Relaxed structures from a DFT study of a regular O atom near the interface of amorphous HfO2 on amorphous In2O3

They can include metastable forms and reference structures, such as a clean host or a free molecule. Learned potentials proposed many of the starting structures, and made any amorphous part.

A reaction's end (HHf40In52O158, charge +1), relaxed in r2SCAN:
251
Lattice="11 0 0 0 11 0 0 0 26.2338" pbc="T T T"
O 10.882 9.499 0.011
Hf 7.717 8.154 0.213
O 5.84 9.476 0.249
Hf 5.576 5.493 0.328
O 9.524 7.157 0.261
O 10.994 4.585 0.41
O 3.89 6.465 0.528
In 9.839 0.245 0.62
O 1.072 0.837 0.565
In 1.806 5.712 0.577
O 7.735 0.882 0.736
O 2.724 3.69 0.989
O 2.796 9.677 1.114
In 5.734 0.349 1.384
In 0.77 2.92 1.414
In 4.328 8.302 1.421
O 3.784 1.275 1.584
O 6.508 7.199 1.649
O 8.665 9.347 1.667
O 9.915 1.993 1.877
In 10.716 8.333 1.9
In 7.936 2.861 2.036
O 5.578 4.613 2.101
O 1.499 7.253 2.086
In 2.13 0.152 2.449
O 6.101 2.024 2.631
In 4.188 3.069 2.69
O 1.015 4.755 2.897
O 8.247 4.7 3.071
O 0.197 10.193 3.069
O 5.63 10.154 3.209
O 1.379 1.952 3.289
In 7.49 9.156 3.333
O 4.256 7.486 3.392
In 6.487 5.937 3.452
In 10.155 5.342 3.613
O 10.003 7.462 3.739
In 2.36 6.43 3.785
In 10.297 1.405 3.9
O 8.258 1.955 4.065
O 3.498 4.499 4.173
In 6.343 0.927 4.545
O 7.139 7.568 4.521
O 2.681 10.537 4.489
O 4.342 1.974 4.629
In 1.571 3.598 4.662
O 10.427 3.406 4.75
In 4.234 9.026 4.846
O 7.891 10.402 4.944
In 0.79 9.569 5.033
O 2.233 8.029 5.282
O 6.406 4.993 5.404
In 8.295 3.572 5.454
O 1.264 5.575 5.565
O 10.718 0.452 5.689
O 9.225 5.482 5.67
In 8.94 7.509 5.662
In 4.803 3.687 5.795
In 3.205 0.844 6.114
O 6.701 2.37 6.186
O 5.106 10.659 6.152
O 1.841 2.555 6.456
O 10.363 8.87 6.474
O 4.605 7.883 6.631
In 8.995 10.537 6.658
In 10.747 4.919 7.008
In 2.609 6.708 6.991
In 6.004 6.311 7.121
O 4.164 5.162 7.225
O 7.555 7.868 7.208
O 4.229 2.292 7.432
O 9.644 3.071 7.408
In 0.324 1.556 7.521
O 1.889 10.867 7.583
In 6.02 1.326 7.831
In 5.724 9.296 7.863
O 1.551 5.008 8.14
O 7.413 10.729 8.082
O 10.07 6.446 8.3
O 10.13 0.067 8.397
In 2.924 3.549 8.446
O 7.293 5.135 8.556
O 1.706 7.664 8.601
In 0.373 9.235 8.572
O 4.717 10.926 8.991
In 8.255 7.137 9.088
O 5.87 7.62 9.125
In 8.709 3.443 9.311
O 1.497 2.12 9.351
In 2.673 0.314 9.573
O 6.669 2.352 9.552
In 0.664 6.041 9.716
O 9.559 8.82 9.703
O 10.435 4.321 9.98
In 8.644 10.779 9.991
O 4.076 4.009 10.096
In 6.059 4.44 10.103
O 1.364 9.954 10.411
O 9.332 1.78 10.628
In 5.604 0.807 10.811
O 6.672 9.988 10.86
In 0.355 2.829 11.087
O 7.864 7.282 11.183
In 5.658 7.975 11.171
O 3.631 1.094 11.313
O 7.811 4.248 11.297
O 1.627 4.687 11.484
O 0.438 7.131 11.466
O 3.51 7.367 11.522
O 5.667 5.84 11.654
In 3.621 5.219 11.759
In 9.646 8.24 11.816
In 1.926 8.654 11.916
O 9.025 10.276 12.055
In 8.299 2.579 12.412
O 6.697 1.232 12.488
In 7.596 5.839 12.741
O 1.032 1.64 12.794
O 10.227 3.67 12.863
In 3.1 2.18 12.999
In 0.203 5.508 12.953
H 3.566 6.962 13.027
O 4.388 3.777 13.189
O 5.812 8.678 13.18
In 7.145 10.283 13.169
O 0.193 9.006 13.309
O 9.436 6.769 13.405
O 3.152 9.262 13.524
In 10.291 10.855 13.579
O 3.682 6.477 13.932
O 9.272 1.598 14.027
O 7.241 3.486 14.191
O 1.552 4.066 14.248
O 6.533 6.032 14.547
Hf 0.165 2.679 14.565
O 8.806 9.413 14.622
O 3.677 1.082 14.653
O 0.707 6.453 14.791
Hf 4.535 8.287 14.776
Hf 5.463 4.235 14.864
In 2.236 10.517 14.853
O 6.904 0.37 15.141
Hf 10.446 8.025 15.15
O 0.484 0.57 15.179
Hf 2.393 5.575 15.527
Hf 7.989 2.195 15.638
O 9.707 3.622 15.667
O 1.234 8.854 15.713
O 6.289 8.511 15.791
O 3.606 3.968 15.914
O 3.888 9.814 16.097
Hf 4.955 0.68 16.228
O 9.149 6.518 16.221
O 5.925 2.62 16.272
O 3.426 7.221 16.327
Hf 7.128 6.845 16.464
Hf 8.062 10.051 16.485
O 9.162 0.801 16.595
O 0.957 2.489 16.577
O 5.744 5.324 16.726
O 10.002 9.258 16.867
Hf 9.4 4.749 17.282
Hf 0.128 0.842 17.414
O 1.73 5.119 17.353
Hf 2.28 8.539 17.395
O 8.068 3.228 17.496
O 6.268 10.753 17.494
O 3.671 1.22 17.639
Hf 2.59 3.186 17.653
O 7.792 8.363 17.78
O 1.514 10.443 17.861
Hf 6.289 3.994 18.063
O 0.671 7.513 18.121
O 7.664 5.629 18.268
O 4.421 3.483 18.556
O 10.62 4.485 18.778
Hf 9.928 8.639 18.832
O 8.507 10.373 18.805
O 1.505 1.719 18.944
O 10.084 1.598 19.034
Hf 6.581 9.688 19.136
O 3.174 9.083 19.192
Hf 2.934 0.185 19.381
Hf 1.205 5.866 19.38
O 5.827 7.859 19.374
O 3.138 6.329 19.55
O 2.143 3.937 19.622
O 9.063 7.218 19.909
O 4.971 10.735 19.917
Hf 0.243 2.963 20.139
O 6.142 4.489 20.111
Hf 7.148 6.43 20.233
O 10.518 9.934 20.248
Hf 8.954 0.613 20.421
Hf 4.101 3.681 20.534
Hf 4.028 7.705 20.516
O 7.212 1.816 20.576
O 0.505 7.451 20.642
O 3.673 1.722 20.777
O 7.207 10.254 21.05
O 0.295 4.934 21.18
O 1.938 10.772 21.203
O 9.589 2.503 21.339
O 8.442 5.148 21.288
Hf 5.641 0.788 21.545
O 5.479 6.681 21.513
Hf 0.857 9.122 21.739
Hf 7.461 3.502 21.832
Hf 9.907 6.546 21.847
O 1.104 2.491 21.984
O 3.206 4.739 21.976
O 7.806 7.603 21.994
O 2.784 8.084 22.047
O 5.382 2.858 22.151
O 9.333 0.137 22.366
O 10.019 8.54 22.639
O 4.263 10.938 22.724
Hf 2.48 1.078 22.822
Hf 8.058 9.572 22.886
Hf 1.327 4.458 23.024
O 6.467 4.798 23.189
O 0.656 6.471 23.206
Hf 10.237 1.798 23.285
Hf 6.494 6.816 23.388
O 6.791 0.334 23.499
O 8.217 2.785 23.512
Hf 4.449 4.411 23.618
O 6.169 8.847 23.63
O 0.818 0.608 23.808
O 3.002 2.835 23.811
O 1.163 9.049 23.825
O 9.215 6.292 23.893
O 10.76 3.669 24.001
O 4.572 6.447 23.975
Hf 2.632 7.321 24.011
O 2.509 5.238 24.506
Hf 5.035 10.312 24.532
Hf 10.481 7.883 24.688
O 8.588 9.025 24.799
O 3.144 0.439 24.862
O 3.536 8.923 24.911
O 9.366 1.123 25.012
Hf 7.441 1.782 25.102
In 9.409 4.765 25.333
O 6.898 6.564 25.422
O 4.993 3.89 25.506
O 5.495 1.134 25.575
O 1.287 7.38 25.608
Hf 1.794 10.095 25.566
In 3.551 2.249 25.874
O 7.849 3.605 26.185

A reaction's end (HHf40In52O158, charge +1), relaxed in r2SCAN:
251
Lattice="11 0 0 0 11 0 0 0 26.2338" pbc="T T T"
O 10.887 9.498 0.006
Hf 7.721 8.152 0.205
Hf 5.586 5.485 0.323
O 9.53 7.157 0.26
O 5.847 9.475 0.253
O 10.997 4.585 0.402
O 3.902 6.461 0.527
In 9.843 0.242 0.626
O 1.072 0.834 0.57
In 1.817 5.706 0.551
O 7.735 0.887 0.744
O 2.724 3.687 0.99
O 2.803 9.67 1.118
In 5.732 0.346 1.387
In 0.767 2.918 1.409
In 4.338 8.296 1.425
O 3.783 1.274 1.589
O 6.513 7.196 1.65
O 8.667 9.347 1.663
O 9.911 1.997 1.888
In 10.719 8.321 1.888
In 7.925 2.854 2.035
O 5.579 4.608 2.101
O 1.504 7.237 2.075
In 2.128 0.146 2.449
O 6.095 2.015 2.649
In 4.187 3.066 2.693
O 0.995 4.743 2.901
O 8.222 4.681 3.107
O 0.198 10.182 3.057
O 5.619 10.147 3.217
O 1.372 1.947 3.289
In 7.488 9.155 3.326
O 4.269 7.471 3.404
In 6.451 5.946 3.463
In 10.139 5.343 3.61
O 10.013 7.464 3.745
In 2.359 6.421 3.775
In 10.295 1.421 3.909
O 8.25 1.946 4.08
O 3.496 4.495 4.17
O 7.141 7.568 4.517
O 2.672 10.533 4.501
In 6.33 0.919 4.561
O 4.332 1.97 4.652
In 1.57 3.593 4.654
O 10.422 3.413 4.784
In 4.229 9.02 4.86
In 0.774 9.553 5.013
O 7.871 10.393 4.951
O 2.234 8.024 5.273
In 8.252 3.587 5.427
O 6.378 4.994 5.423
O 1.266 5.576 5.559
O 10.72 0.454 5.688
O 9.198 5.483 5.657
In 8.93 7.511 5.672
In 4.779 3.677 5.818
In 3.185 0.845 6.127
O 6.679 2.366 6.213
O 5.087 10.662 6.181
O 1.838 2.553 6.444
O 10.351 8.882 6.47
In 8.992 10.555 6.649
O 4.598 7.878 6.663
In 10.736 4.899 6.962
In 2.59 6.709 6.985
O 4.133 5.156 7.23
In 5.986 6.285 7.166
O 7.538 7.841 7.213
O 9.636 3.072 7.428
In 0.318 1.58 7.52
O 4.199 2.301 7.499
O 1.871 10.889 7.614
In 5.985 1.3 7.852
In 5.731 9.272 7.883
O 1.512 4.999 8.139
O 7.404 10.723 8.075
O 10.026 6.421 8.251
O 10.117 0.09 8.397
In 2.935 3.605 8.512
O 7.233 5.091 8.632
O 1.663 7.678 8.568
In 0.38 9.283 8.564
O 4.698 10.884 9.028
In 8.251 7.124 9.103
O 5.934 7.583 9.158
In 8.681 3.468 9.3
O 1.481 2.171 9.36
In 2.655 0.351 9.592
O 6.601 2.309 9.602
In 0.616 6.074 9.671
O 9.57 8.819 9.692
O 10.358 4.397 10.04
In 8.631 10.774 9.981
O 4.028 4.315 10.138
In 6.005 4.336 10.183
O 1.355 9.976 10.435
O 9.309 1.798 10.617
O 6.712 9.966 10.821
In 5.571 0.74 10.865
In 0.308 2.884 11.074
O 7.951 7.22 11.216
In 5.713 8.05 11.174
O 3.605 1.181 11.303
O 7.739 4.214 11.308
O 3.602 7.41 11.287
O 0.496 7.134 11.443
O 1.621 4.671 11.498
In 9.713 8.264 11.803
In 3.53 5.399 11.913
In 2.01 8.606 11.858
O 5.747 5.95 11.957
O 9.048 10.284 12.054
In 8.262 2.524 12.414
O 6.707 1.143 12.505
O 0.948 1.633 12.731
In 7.891 5.739 12.784
O 10.166 3.733 12.879
H 5.477 6.153 12.878
In 3.04 2.254 13.022
In 0.274 5.507 12.963
O 4.436 3.755 13.068
O 5.825 8.692 13.187
In 10.51 -0.001 13.321
O 0.226 9.055 13.279
In 7.228 10.239 13.258
O 9.579 6.813 13.425
O 3.132 9.144 13.526
O 9.285 1.573 14.009
O 7.208 3.466 14.136
O 4.041 6.133 14.137
O 1.591 3.979 14.208
O 6.791 5.991 14.533
O 3.674 1.058 14.592
Hf 0.121 2.685 14.602
O 0.844 6.484 14.736
Hf 4.505 8.172 14.74
O 8.768 9.311 14.677
Hf 5.418 4.3 14.805
In 2.261 10.484 14.829
O 6.922 0.377 15.15
O 0.514 0.58 15.126
Hf 10.482 8.059 15.135
Hf 2.473 5.542 15.527
Hf 7.96 2.228 15.618
O 9.678 3.666 15.643
O 1.234 8.875 15.716
O 6.192 8.436 15.808
O 3.61 3.872 15.896
O 3.887 9.799 16.068
Hf 4.947 0.659 16.194
O 5.918 2.637 16.24
O 9.265 6.559 16.255
O 3.362 7.227 16.325
Hf 7.181 6.857 16.411
Hf 8.107 10.1 16.489
O 9.16 0.862 16.589
O 0.899 2.483 16.589
O 5.726 5.38 16.661
O 10.077 9.407 16.897
Hf 9.406 4.769 17.29
Hf 0.108 0.792 17.4
O 1.772 5.09 17.357
Hf 2.276 8.549 17.401
O 8.048 3.256 17.475
O 6.263 10.74 17.468
O 3.682 1.207 17.619
Hf 2.58 3.148 17.645
O 7.852 8.39 17.734
O 1.55 10.447 17.864
Hf 6.256 4.028 17.996
O 0.672 7.509 18.121
O 7.659 5.651 18.223
O 4.41 3.493 18.537
O 10.63 4.477 18.775
Hf 9.93 8.641 18.808
O 8.496 10.396 18.807
O 1.514 1.703 18.936
O 10.099 1.575 19.036
Hf 6.584 9.692 19.116
O 3.191 9.071 19.196
Hf 2.944 0.179 19.373
Hf 1.222 5.851 19.372
O 5.853 7.857 19.363
O 2.144 3.918 19.628
O 3.159 6.303 19.559
O 9.072 7.207 19.89
O 4.983 10.741 19.901
Hf 0.253 2.948 20.132
O 6.154 4.486 20.07
Hf 7.159 6.42 20.211
O 10.519 9.914 20.238
Hf 8.955 0.612 20.424
Hf 4.109 3.688 20.517
Hf 4.046 7.693 20.509
O 7.221 1.809 20.587
O 0.524 7.432 20.644
O 3.687 1.723 20.766
O 7.204 10.248 21.049
O 0.302 4.923 21.177
O 1.946 10.767 21.199
O 9.597 2.498 21.338
O 8.447 5.143 21.279
Hf 5.642 0.789 21.533
O 5.496 6.665 21.502
Hf 0.865 9.111 21.725
Hf 7.469 3.498 21.826
Hf 9.915 6.54 21.834
O 1.108 2.479 21.984
O 3.212 4.731 21.975
O 7.817 7.599 21.985
O 2.8 8.076 22.039
O 5.39 2.865 22.139
O 9.341 0.129 22.367
O 10.029 8.533 22.631
O 4.271 10.939 22.723
Hf 2.482 1.071 22.82
Hf 8.062 9.565 22.876
Hf 1.333 4.453 23.017
O 6.479 4.79 23.193
O 0.661 6.464 23.207
Hf 10.244 1.791 23.284
Hf 6.508 6.809 23.377
O 6.799 0.33 23.507
O 8.223 2.781 23.511
Hf 4.458 4.404 23.61
O 6.176 8.84 23.629
O 0.824 0.604 23.814
O 3.01 2.827 23.81
O 1.173 9.045 23.813
O 9.219 6.288 23.887
O 10.768 3.662 23.998
O 4.581 6.44 23.963
Hf 2.644 7.318 24
O 2.514 5.235 24.505
Hf 5.043 10.309 24.528
Hf 10.488 7.878 24.678
O 8.596 9.018 24.792
O 3.148 0.431 24.864
O 3.545 8.917 24.907
O 9.371 1.124 25.018
Hf 7.445 1.775 25.098
In 9.411 4.755 25.321
O 6.903 6.562 25.419
O 4.993 3.886 25.504
O 5.498 1.131 25.579
O 1.299 7.388 25.602
Hf 1.801 10.082 25.561
In 3.553 2.245 25.872
O 7.847 3.607 26.188

A reaction's end (HHf40In52O158, charge +1), relaxed in r2SCAN:
251
Lattice="11 0 0 0 11 0 0 0 26.2338" pbc="T T T"
O 10.884 9.493 0.006
Hf 7.715 8.134 0.226
Hf 5.532 5.512 0.31
O 9.523 7.169 0.292
O 5.827 9.477 0.256
O 10.963 4.569 0.4
O 3.843 6.472 0.524
In 9.828 0.228 0.646
O 1.055 0.849 0.551
In 1.77 5.699 0.631
O 7.726 0.861 0.743
O 2.704 3.688 0.983
O 2.78 9.705 1.105
In 5.716 0.358 1.383
In 0.746 2.906 1.385
In 4.291 8.31 1.41
O 3.773 1.292 1.585
O 6.453 7.204 1.624
O 8.65 9.351 1.672
O 9.886 1.996 1.888
In 10.712 8.349 1.9
In 7.915 2.889 2.03
O 5.561 4.629 2.084
O 1.511 7.296 2.083
In 2.109 0.176 2.442
O 6.09 2.037 2.627
In 4.177 3.094 2.682
O 0.998 4.796 2.868
O 8.232 4.755 3.002
O 0.175 10.225 3.047
O 5.593 10.197 3.228
O 1.353 1.984 3.275
In 7.46 9.225 3.334
In 6.47 5.967 3.433
O 4.24 7.529 3.396
In 10.127 5.367 3.58
In 2.347 6.482 3.791
O 10.051 7.489 3.754
In 10.271 1.472 3.916
O 8.233 2.044 4.092
O 3.489 4.544 4.154
O 7.16 7.599 4.474
O 2.647 10.599 4.495
In 6.315 0.991 4.565
O 4.326 2.033 4.64
In 1.57 3.638 4.631
O 10.427 3.465 4.775
In 4.201 9.088 4.834
O 7.864 10.478 4.933
In 0.755 9.614 5.012
O 2.21 8.09 5.276
O 6.384 5.047 5.403
In 8.262 3.625 5.5
O 9.196 5.522 5.63
O 1.28 5.62 5.551
In 8.944 7.552 5.641
O 10.692 0.506 5.689
In 4.769 3.752 5.805
In 3.175 0.908 6.127
O 6.666 2.425 6.22
O 5.062 10.722 6.159
O 1.816 2.608 6.432
O 10.339 8.938 6.465
O 4.582 7.95 6.624
In 8.961 10.59 6.655
In 10.744 4.96 6.939
In 2.593 6.78 6.989
In 5.991 6.386 7.12
O 4.143 5.238 7.229
O 7.554 7.936 7.154
O 9.624 3.157 7.449
In 0.301 1.639 7.518
O 4.19 2.373 7.458
O 1.865 10.953 7.617
In 5.689 9.393 7.838
In 5.989 1.426 7.896
O 1.509 5.057 8.134
O 7.379 10.81 8.076
O 9.994 6.438 8.253
O 10.091 0.16 8.387
In 2.929 3.657 8.5
O 1.619 7.738 8.55
In 0.366 9.365 8.548
O 7.252 5.197 8.596
O 4.694 0.017 9.041
In 8.224 7.228 9.063
O 5.93 7.723 9.076
O 1.469 2.22 9.353
In 8.692 3.578 9.357
In 2.659 0.433 9.612
O 6.622 2.442 9.617
In 0.59 6.126 9.653
O 9.554 8.885 9.667
In 8.616 10.859 9.981
O 10.385 4.449 10.133
O 4.027 4.182 10.153
In 6.017 4.528 10.169
O 1.315 10.075 10.414
O 9.305 1.873 10.633
In 5.569 0.92 10.897
O 6.663 10.108 10.877
In 0.347 2.878 11.102
O 3.526 7.524 11.079
In 5.622 8.109 11.105
O 7.85 7.376 11.168
O 3.588 1.243 11.37
O 7.757 4.338 11.381
O 0.439 7.162 11.434
O 1.639 4.692 11.58
O 5.64 5.995 11.667
In 3.581 5.478 11.807
In 9.649 8.282 11.784
In 1.972 8.668 11.768
O 9.056 10.323 12.02
In 8.306 2.662 12.461
O 6.714 1.304 12.553
O 0.952 1.568 12.762
In 7.487 5.983 12.77
O 10.243 3.653 12.928
In 0.128 5.517 12.887
In 3.035 2.342 13.089
O 4.418 3.89 13.222
O 5.856 8.734 13.154
In 7.217 10.337 13.174
O 0.214 9.005 13.27
O 9.393 6.793 13.38
In 10.463 10.943 13.383
O 3.136 9.042 13.501
H 2.758 7.176 13.683
O 3.384 6.435 13.809
O 9.266 1.55 14.03
O 7.304 3.576 14.291
O 1.653 3.858 14.254
O 6.215 6.158 14.54
O 3.683 1.033 14.608
Hf 0.157 2.605 14.607
O 8.825 9.38 14.602
Hf 4.678 8.126 14.704
O 0.658 6.333 14.771
In 2.292 10.412 14.782
Hf 5.467 4.184 14.912
O 6.924 0.327 15.147
Hf 10.441 8.022 15.094
O 0.534 0.496 15.155
Hf 2.341 5.439 15.547
Hf 8.008 2.139 15.654
O 9.741 3.56 15.708
O 1.255 8.77 15.674
O 6.358 8.492 15.789
O 3.629 3.896 15.956
O 3.956 9.698 16.003
Hf 4.97 0.59 16.192
O 9.088 6.44 16.18
O 5.949 2.531 16.289
O 3.438 7.092 16.256
Hf 7.13 6.809 16.53
Hf 8.088 9.983 16.463
O 9.189 0.741 16.597
O 0.97 2.409 16.603
O 5.805 5.232 16.761
O 10.012 9.163 16.858
Hf 9.402 4.698 17.299
Hf 2.321 8.449 17.339
Hf 0.151 0.754 17.406
O 1.716 5.02 17.372
O 8.1 3.156 17.524
O 6.283 10.688 17.49
O 3.681 1.12 17.615
Hf 2.618 3.077 17.679
O 7.803 8.301 17.798
O 1.532 10.344 17.845
Hf 6.323 3.902 18.101
O 0.716 7.438 18.104
O 7.689 5.563 18.31
O 4.451 3.379 18.573
O 10.624 4.43 18.793
Hf 9.979 8.576 18.848
O 8.537 10.305 18.805
O 10.112 1.528 19.032
O 1.531 1.625 18.955
O 3.207 8.997 19.148
Hf 6.604 9.628 19.129
Hf 2.952 0.092 19.373
Hf 1.226 5.798 19.381
O 5.841 7.794 19.369
O 2.159 3.857 19.624
O 3.163 6.248 19.557
O 9.072 7.181 19.919
O 4.982 10.657 19.923
Hf 0.258 2.896 20.133
O 6.149 4.437 20.134
Hf 7.158 6.38 20.255
O 10.547 9.886 20.253
Hf 8.969 0.557 20.415
Hf 4.119 3.613 20.545
Hf 4.037 7.644 20.513
O 7.223 1.768 20.567
O 0.508 7.409 20.617
O 3.691 1.651 20.782
O 7.223 10.206 21.046
O 0.317 4.883 21.176
O 1.968 10.697 21.203
O 9.604 2.448 21.335
O 8.46 5.097 21.298
Hf 5.655 0.729 21.543
O 5.486 6.643 21.529
Hf 0.874 9.062 21.746
Hf 7.473 3.451 21.835
Hf 9.923 6.498 21.85
O 1.117 2.43 21.978
O 3.225 4.692 21.969
O 7.816 7.555 22.003
O 2.793 8.021 22.051
O 5.397 2.8 22.159
O 9.344 0.087 22.364
O 10.027 8.493 22.641
O 4.275 10.888 22.726
Hf 2.503 1.033 22.811
Hf 8.064 9.528 22.887
Hf 1.345 4.413 23.016
O 6.478 4.757 23.188
O 0.667 6.428 23.191
Hf 10.252 1.741 23.284
Hf 6.508 6.778 23.403
O 6.802 0.291 23.496
O 8.241 2.748 23.516
Hf 4.458 4.376 23.619
O 6.172 8.808 23.637
O 0.839 0.55 23.807
O 3.007 2.799 23.801
O 1.167 8.998 23.833
O 9.225 6.253 23.904
O 10.782 3.612 23.994
O 4.593 6.407 24.015
Hf 2.633 7.277 24.032
O 2.522 5.199 24.486
Hf 5.04 10.278 24.542
Hf 10.476 7.848 24.701
O 8.584 8.987 24.8
O 3.157 0.422 24.857
O 3.527 8.898 24.923
O 9.377 1.074 25.013
Hf 7.45 1.737 25.101
In 9.401 4.689 25.292
O 6.917 6.53 25.431
O 4.982 3.874 25.515
Hf 1.783 10.098 25.543
O 5.496 1.117 25.565
O 1.265 7.317 25.607
In 3.545 2.241 25.87
O 7.854 3.553 26.166

A reaction's end (HHf40In52O158, charge +1), relaxed in r2SCAN:
251
Lattice="11 0 0 0 11 0 0 0 26.2338" pbc="T T T"
O 10.878 9.496 0.012
Hf 7.715 8.144 0.215
Hf 5.576 5.485 0.325
O 9.52 7.152 0.266
O 5.831 9.47 0.258
O 10.98 4.584 0.423
O 3.887 6.454 0.526
In 9.829 0.238 0.626
O 1.064 0.838 0.565
In 1.801 5.704 0.584
O 7.727 0.879 0.743
O 2.718 3.686 0.991
O 2.786 9.682 1.11
In 5.726 0.346 1.388
In 0.764 2.912 1.408
In 4.307 8.296 1.406
O 3.781 1.279 1.59
O 6.508 7.186 1.643
O 8.667 9.348 1.663
O 9.908 1.99 1.882
In 10.726 8.335 1.896
In 7.929 2.859 2.039
O 5.579 4.609 2.101
O 1.514 7.259 2.086
In 2.125 0.155 2.445
O 6.098 2.022 2.639
In 4.187 3.074 2.695
O 1.021 4.764 2.898
O 8.237 4.691 3.097
O 0.201 10.191 3.075
O 5.629 10.164 3.221
O 1.376 1.957 3.287
In 7.49 9.172 3.328
O 4.262 7.492 3.386
In 6.472 5.948 3.45
In 10.155 5.337 3.603
O 10.014 7.453 3.724
In 2.364 6.441 3.791
In 10.298 1.414 3.904
O 8.259 1.958 4.074
O 3.504 4.514 4.176
O 7.147 7.577 4.508
O 2.695 10.551 4.485
In 6.346 0.938 4.552
O 4.345 1.997 4.641
In 1.576 3.605 4.659
O 10.429 3.418 4.753
In 4.246 9.041 4.836
O 7.9 10.405 4.947
In 0.812 9.591 5.042
O 2.248 8.041 5.292
In 8.291 3.596 5.441
O 6.403 5.013 5.407
O 1.283 5.585 5.572
In 8.957 7.523 5.629
O 10.727 0.464 5.691
O 9.236 5.495 5.681
In 4.796 3.709 5.811
In 3.211 0.866 6.111
O 5.121 10.688 6.144
O 6.698 2.399 6.186
O 1.842 2.557 6.442
O 10.38 8.877 6.472
O 4.633 7.903 6.62
In 9.009 10.549 6.656
In 10.769 4.922 7.005
In 2.626 6.718 6.999
In 6.028 6.327 7.12
O 7.595 7.879 7.19
O 4.187 5.183 7.254
O 9.656 3.088 7.426
In 0.336 1.576 7.527
O 4.223 2.318 7.462
O 1.898 10.87 7.564
In 6.028 1.348 7.826
In 5.757 9.315 7.835
O 1.572 5.007 8.141
O 7.431 10.755 8.079
O 10.132 6.461 8.302
O 10.15 0.071 8.394
In 2.966 3.586 8.524
O 7.3 5.144 8.581
O 1.746 7.676 8.626
In 0.366 9.216 8.552
O 4.737 10.921 8.967
In 8.313 7.127 9.053
O 5.916 7.622 9.088
In 8.704 3.472 9.321
O 1.521 2.138 9.362
In 2.685 0.31 9.534
O 6.634 2.382 9.559
In 0.712 6.033 9.736
O 9.558 8.832 9.71
O 10.449 4.336 10.001
In 8.677 10.795 9.999
In 6.026 4.485 10.137
O 4.038 4.14 10.198
O 1.324 9.997 10.378
O 9.321 1.794 10.622
In 5.618 0.805 10.783
O 6.71 9.993 10.833
In 0.36 2.844 11.099
In 5.865 7.998 11.117
O 7.926 7.214 11.164
O 3.64 1.004 11.293
O 7.793 4.245 11.292
O 3.547 7.527 11.422
O 1.666 4.798 11.518
O 0.42 7.168 11.454
O 5.68 5.906 11.709
In 9.626 8.251 11.835
In 1.792 8.724 11.9
In 3.652 5.304 12.001
O 8.989 10.273 12.092
H 3.81 7.821 12.315
In 8.275 2.573 12.407
O 6.679 1.218 12.481
O 1.059 1.688 12.773
In 7.645 5.786 12.778
O 10.212 3.683 12.856
In 3.122 2.114 12.963
In 0.211 5.514 12.969
O 4.441 3.651 13.148
O 5.765 8.658 13.151
In 7.088 10.281 13.195
O 0.16 9.025 13.333
O 9.457 6.773 13.425
O 3.078 9.004 13.545
In 10.183 10.815 13.696
O 9.249 1.616 14.02
O 3.948 6.099 14.147
O 7.207 3.531 14.167
O 1.524 4.068 14.259
O 3.671 0.965 14.588
Hf 0.158 2.669 14.559
O 6.654 6.052 14.59
O 8.768 9.369 14.66
Hf 5.381 4.325 14.834
O 0.765 6.485 14.768
Hf 4.532 8.111 14.799
In 2.238 10.423 14.818
O 6.888 0.361 15.136
O 0.508 0.556 15.149
Hf 10.441 7.988 15.187
Hf 2.413 5.526 15.533
Hf 7.942 2.234 15.615
O 9.688 3.63 15.656
O 1.193 8.858 15.743
O 6.239 8.468 15.813
O 3.577 3.875 15.931
O 3.875 9.754 16.067
Hf 4.926 0.647 16.205
O 5.894 2.62 16.246
O 9.199 6.523 16.266
O 3.358 7.209 16.351
Hf 7.145 6.835 16.478
Hf 8.049 10.075 16.51
O 9.143 0.82 16.564
O 0.917 2.466 16.581
O 5.692 5.362 16.73
O 10.005 9.315 16.89
Hf 9.395 4.727 17.292
Hf 0.101 0.811 17.41
O 1.733 5.082 17.381
Hf 2.255 8.535 17.413
O 8.034 3.227 17.481
O 6.237 10.732 17.485
O 3.647 1.179 17.62
Hf 2.565 3.151 17.658
O 7.803 8.367 17.781
O 1.497 10.429 17.889
Hf 6.243 3.992 18.029
O 0.645 7.494 18.124
O 7.651 5.615 18.257
O 4.4 3.442 18.561
O 10.608 4.458 18.79
Hf 9.911 8.628 18.83
O 8.475 10.388 18.802
O 1.49 1.699 18.948
O 10.072 1.578 19.034
Hf 6.559 9.682 19.14
O 3.167 9.067 19.205
Hf 2.919 0.17 19.386
Hf 1.2 5.839 19.381
O 5.822 7.848 19.377
O 2.13 3.912 19.644
O 3.133 6.304 19.56
O 9.052 7.197 19.906
O 4.96 10.734 19.916
Hf 0.234 2.941 20.145
O 6.127 4.474 20.093
Hf 7.138 6.409 20.227
O 10.49 9.914 20.253
Hf 8.94 0.602 20.426
Hf 4.088 3.668 20.536
Hf 4.02 7.684 20.522
O 7.201 1.8 20.589
O 0.499 7.433 20.645
O 3.656 1.708 20.791
O 7.192 10.239 21.055
O 0.282 4.916 21.187
O 1.92 10.758 21.209
O 9.579 2.486 21.343
O 8.428 5.133 21.289
Hf 5.628 0.778 21.55
O 5.474 6.66 21.514
Hf 0.845 9.104 21.739
Hf 7.45 3.488 21.835
Hf 9.898 6.531 21.845
O 1.089 2.472 21.996
O 3.197 4.729 21.982
O 7.799 7.591 21.994
O 2.777 8.068 22.052
O 5.372 2.848 22.153
O 9.324 0.123 22.373
O 10.011 8.525 22.641
O 4.253 10.919 22.727
Hf 2.473 1.065 22.824
Hf 8.05 9.557 22.887
Hf 1.319 4.446 23.028
O 6.46 4.784 23.195
O 0.648 6.458 23.212
Hf 10.232 1.784 23.289
Hf 6.489 6.803 23.386
O 6.781 0.324 23.505
O 8.211 2.775 23.515
Hf 4.44 4.402 23.62
O 6.163 8.834 23.636
O 0.814 0.593 23.822
O 2.993 2.824 23.814
O 1.155 9.035 23.825
O 9.207 6.279 23.895
O 10.756 3.653 24.012
O 4.566 6.437 23.978
Hf 2.625 7.309 24.016
O 2.501 5.227 24.511
Hf 5.03 10.302 24.536
Hf 10.474 7.87 24.688
O 8.584 9.014 24.8
O 3.142 0.433 24.864
O 3.526 8.913 24.917
O 9.357 1.114 25.018
Hf 7.434 1.773 25.104
In 9.403 4.752 25.332
O 6.896 6.556 25.42
O 4.987 3.88 25.509
O 5.489 1.126 25.579
O 1.278 7.367 25.612
Hf 1.783 10.096 25.556
In 3.546 2.244 25.876
O 7.841 3.6 26.19
